Relaxed structures: I4/mcm CuAl2(101) on Pm-3m RbAu(110)

4 cells of CuAl2(101) on 4 of RbAu(110), with [1-3-1] along [1-12]; the film is strained by +4.7% and −3.7% in the plane and +0.3% along its normal. The learned potential PET-MAD placed the film on the substrate, for up to three pairs of terminations. DFT then relaxed up to 6 Å on each side of the interface, with the rest of the substrate held and the rest of the film rigid, and the same atoms of each slab alone.

The interface (56 Al, 32 Au, 28 Cu and 32 Rb atoms), relaxed in r2SCAN+rVV10:
148
Lattice="8.093 5.7226 0 -8.093 5.7226 0 0 0 48" pbc="T T F"
Rb -4.05 2.87 6.83
Rb -0.003 2.87 6.83
Rb 4.043 2.87 6.83
Rb -0.003 8.593 6.83
Au -6.077 5.735 7.012
Au -2.031 5.735 7.012
Au 2.016 5.735 7.012
Au 6.062 5.735 7.012
Au -2.025 2.867 9.683
Au 2.021 2.867 9.683
Au -2.025 8.589 9.683
Au 2.021 8.589 9.683
Rb -0.003 0.004 9.763
Rb -4.05 5.726 9.763
Rb -0.003 5.726 9.763
Rb 4.044 5.726 9.763
Rb -4.047 2.861 12.568
Rb 0 2.861 12.568
Rb 4.047 2.861 12.568
Au -6.07 5.723 12.568
Au -2.023 5.723 12.568
Au 2.023 5.723 12.568
Au 6.07 5.723 12.568
Rb 0 8.584 12.568
Rb 0 0 15.429
Au -2.023 2.861 15.429
Au 2.023 2.861 15.429
Rb -4.046 5.723 15.429
Rb 0 5.723 15.429
Rb 4.046 5.723 15.429
Au -2.023 8.584 15.429
Au 2.023 8.584 15.429
Rb -4.047 2.861 18.29
Rb 0 2.861 18.29
Rb 4.047 2.861 18.29
Au -6.07 5.723 18.29
Au -2.023 5.723 18.29
Au 2.023 5.723 18.29
Au 6.07 5.723 18.29
Rb 0 8.584 18.29
Rb 0 0 21.152
Au -2.023 2.861 21.152
Au 2.023 2.861 21.152
Rb -4.046 5.723 21.152
Rb 0 5.723 21.152
Rb 4.046 5.723 21.152
Au -2.023 8.584 21.152
Au 2.023 8.584 21.152
Rb -4.032 2.866 23.833
Au -6.064 5.639 23.883
Au 6.12 5.785 23.874
Au -2.124 5.684 24
Au 2.102 5.813 24.046
Rb -0.073 8.534 23.952
Rb 0.104 2.911 24.128
Rb 4.02 2.886 24.096
Rb 0.061 11.261 26.603
Rb -0.078 5.86 26.723
Rb -4.346 5.508 26.83
Rb 4.464 6.111 26.765
Au 2.202 2.921 27.487
Au -3.171 8.61 27.691
Au -0.549 2.824 28.526
Au 1.171 8.312 28.827
Al -1.202 9.043 29.23
Al -2.39 4.425 29.41
Al 1.501 1.577 29.519
Al 2.68 6.3 29.552
Cu 1.458 4.249 29.722
Cu -2.517 6.945 29.672
Cu 3.657 8.618 29.669
Cu 7.587 5.761 29.792
Al 3.882 3.284 30.012
Al -2.246 1.771 30.083
Al -6.173 4.744 30.098
Al -0.104 6.241 30.19
Al 5.554 5.017 31.211
Al -0.455 3.588 31.32
Al -4.473 6.54 31.282
Al 1.636 8.032 31.464
Cu 1.953 2.773 31.63
Cu -2.074 5.618 31.636
Cu 3.945 7.026 31.592
Cu -0.088 9.917 31.581
Al -3.72 3.762 31.914
Al -1.756 8.064 31.9
Al 0.319 0.898 32.046
Al 2.279 5.175 32.029
Al -2.068 1.782 33.089
Al 4.039 3.211 33.063
Al -6.053 4.65 33.093
Al -0.031 6.101 33.117
Cu -1.672 4.213 33.515
Cu 4.406 5.641 33.497
Cu -5.703 7.082 33.516
Cu 0.339 8.541 33.521
Al 0.777 3.337 33.836
Al -3.279 6.193 33.814
Al -1.279 10.487 33.783
Al 2.83 7.617 33.871
Al 0.402 0.812 35.04
Al -3.645 3.673 35.04
Al 2.425 5.104 35.04
Al -1.622 7.965 35.04
Cu -1.218 2.783 35.355
Cu 4.851 4.213 35.355
Cu -5.265 5.644 35.355
Cu 0.805 7.075 35.355
Al 3.165 2.374 35.734
Al -0.881 5.236 35.734
Al 5.188 6.666 35.734
Al 1.142 9.527 35.734
Al 0.833 3.218 36.845
Al -3.214 6.08 36.845
Al 2.856 7.51 36.845
Al -1.191 10.372 36.845
Cu -0.81 1.357 37.22
Cu -4.856 4.218 37.22
Cu 1.213 5.649 37.22
Cu -2.833 8.51 37.22
Al -2.443 3.338 37.553
Al 3.626 4.769 37.553
Al -6.49 6.199 37.553
Al -0.42 7.63 37.553
Al -0.755 5.098 38.729
Al 5.315 6.529 38.729
Al -4.802 7.96 38.729
Al 1.268 9.39 38.729
Cu 1.654 4.173 39.078
Cu 7.724 5.604 39.078
Cu -2.393 7.035 39.078
Cu 3.677 8.466 39.078
Al 0.054 2.277 39.468
Al -3.992 5.138 39.468
Al 2.077 6.569 39.468
Al -1.969 9.43 39.468
Al -2.332 3.115 40.566
Al 3.738 4.545 40.566
Al -6.378 5.976 40.566
Al -0.309 7.407 40.566
Cu 2.095 2.697 40.998
Cu -1.952 5.559 40.998
Cu 4.118 6.989 40.998
Cu 0.071 9.851 40.998
Al 0.195 4.379 41.214
Al 6.265 5.81 41.214
Al -3.851 7.24 41.214
Al 2.218 8.671 41.214

The strained slab of I4/mcm CuAl2(101) alone (56 Al and 28 Cu atoms), relaxed in r2SCAN+rVV10:
84
Lattice="8.093 5.7226 0 -8.093 5.7226 0 0 0 25.6" pbc="T T F"
Al 0.793 1.973 6.921
Al -3.253 4.834 6.921
Al 2.82 6.263 6.921
Al -1.225 9.123 6.921
Cu 1.553 4.269 7.218
Cu 7.623 5.699 7.218
Cu -2.494 7.131 7.218
Cu 3.577 8.56 7.218
Al -2.111 1.934 7.551
Al 3.959 3.366 7.55
Al -6.157 4.796 7.551
Al -0.087 6.227 7.55
Al -0.434 3.72 8.722
Al 5.637 5.15 8.721
Al -4.48 6.581 8.722
Al 1.59 8.011 8.721
Cu 1.985 2.756 9.072
Cu -2.062 5.618 9.072
Cu 4.009 7.048 9.073
Cu -0.038 9.91 9.073
Al 0.337 0.889 9.478
Al -3.709 3.751 9.477
Al 2.36 5.181 9.478
Al -1.687 8.043 9.478
Al -2.02 1.765 10.548
Al 4.049 3.195 10.548
Al -6.066 4.626 10.548
Al 0.003 6.057 10.548
Cu -1.627 4.193 10.957
Cu 4.443 5.623 10.958
Cu -5.673 7.054 10.958
Cu 0.397 8.484 10.958
Al 0.801 3.303 11.256
Al -3.246 6.164 11.256
Al 2.824 7.595 11.257
Al -1.223 10.456 11.257
Al 0.437 0.771 12.48
Al -3.609 3.632 12.48
Al 2.461 5.063 12.48
Al -1.586 7.924 12.48
Cu -1.183 2.742 12.795
Cu 4.887 4.173 12.795
Cu -5.229 5.603 12.795
Cu 0.841 7.034 12.795
Al 3.201 2.333 13.174
Al -0.846 5.195 13.174
Al 5.224 6.625 13.174
Al 1.178 9.487 13.174
Al 0.868 3.178 14.285
Al -3.178 6.039 14.285
Al 2.892 7.469 14.285
Al -1.155 10.331 14.285
Cu -0.774 1.316 14.66
Cu -4.821 4.177 14.66
Cu 1.249 5.608 14.66
Cu -2.797 8.469 14.66
Al -2.408 3.297 14.993
Al 3.662 4.728 14.993
Al -6.454 6.159 14.993
Al -0.384 7.589 14.993
Al -0.719 5.058 16.169
Al 5.35 6.488 16.169
Al -4.766 7.919 16.169
Al 1.304 9.35 16.169
Cu 1.69 4.133 16.517
Cu 7.76 5.563 16.517
Cu -2.357 6.994 16.517
Cu 3.713 8.425 16.517
Al 0.09 2.236 16.907
Al -3.957 5.097 16.907
Al 2.113 6.528 16.907
Al -1.933 9.389 16.907
Al -2.296 3.074 18.006
Al 3.774 4.505 18.006
Al -6.343 5.935 18.006
Al -0.273 7.366 18.006
Cu 2.13 2.656 18.437
Cu -1.916 5.518 18.437
Cu 4.154 6.948 18.437
Cu 0.107 9.81 18.437
Al 0.231 4.338 18.654
Al 6.301 5.769 18.654
Al -3.816 7.2 18.654
Al 2.254 8.63 18.654
